Relaxed structures: MoTeSe on Mo0.75W0.25S2

In the stack, the two sheets are strained by up to about 3% to share a cell.

The stack (Mo25S32Se13Te13W4), relaxed in r2SCAN+rVV10:
87
Lattice="12.5231 0 0 -6.2615 10.8453 0 0 0 24.0308" pbc="T T F"
S 0.002 1.808 6.986
S 3.13 1.808 6.987
S 6.263 1.808 6.987
S 9.391 1.808 6.987
S -1.566 4.518 6.984
S 1.566 4.517 6.985
S 4.697 4.519 6.986
S 7.827 4.517 6.987
S -3.13 7.231 6.986
S -0.001 7.231 6.984
S 3.132 7.232 6.986
S 6.26 7.231 6.987
S -4.696 9.941 6.986
S -1.566 9.941 6.986
S 1.565 9.942 6.985
S 4.696 9.94 6.987
Mo -1.564 2.715 8.557
W 1.566 2.712 8.557
Mo 4.697 2.717 8.559
W 7.827 2.711 8.56
Mo -3.126 5.418 8.557
Mo -0.004 5.42 8.553
Mo 3.136 5.422 8.556
Mo 6.258 5.421 8.559
Mo -4.696 8.139 8.559
W -1.567 8.134 8.556
Mo 1.564 8.14 8.555
W 4.696 8.135 8.559
Mo -6.257 10.843 8.56
Mo -3.136 10.843 8.559
Mo 0.003 10.843 8.559
Mo 3.126 10.842 8.559
S 0.005 1.811 10.131
S 3.132 1.811 10.133
S 6.262 1.81 10.136
S 9.392 1.807 10.134
S -1.561 4.516 10.127
S 1.567 4.521 10.124
S 4.698 4.521 10.134
S 7.828 4.514 10.134
S -3.129 7.227 10.129
S -0.003 7.229 10.122
S 3.128 7.235 10.128
S 6.26 7.23 10.134
S -4.695 9.94 10.136
S -1.569 9.938 10.132
S 1.562 9.941 10.133
S 4.694 9.94 10.134
Se 2.236 0.726 13.585
Se 11.383 1.56 13.587
Se 8.014 2.396 13.584
Se 4.646 3.226 13.586
Se 1.271 4.06 13.592
Se -2.103 4.899 13.591
Se 7.052 5.731 13.585
Se 3.685 6.562 13.589
Se 0.313 7.402 13.594
Se -3.06 8.238 13.588
Se 6.091 9.068 13.584
Se 2.721 9.903 13.586
Se -0.65 10.74 13.586
Mo 0.31 0.17 15.178
Mo 9.461 1.005 15.179
Mo 6.09 1.839 15.18
Mo 2.719 2.671 15.18
Mo -0.655 3.507 15.18
Mo 8.496 4.341 15.18
Mo 5.127 5.174 15.18
Mo 1.756 6.009 15.18
Mo -1.617 6.845 15.18
Mo 7.535 7.678 15.178
Mo 4.164 8.512 15.178
Mo 0.793 9.348 15.18
Mo -2.579 10.182 15.179
Te 2.237 0.726 17.013
Te 11.388 1.56 17.013
Te 8.016 2.395 17.013
Te 4.645 3.229 17.013
Te 1.273 4.063 17.013
Te -2.098 4.898 17.014
Te 7.053 5.732 17.013
Te 3.682 6.566 17.013
Te 0.31 7.4 17.014
Te -3.062 8.234 17.013
Te 6.09 9.069 17.013
Te 2.718 9.903 17.013
Te -0.653 10.737 17.013
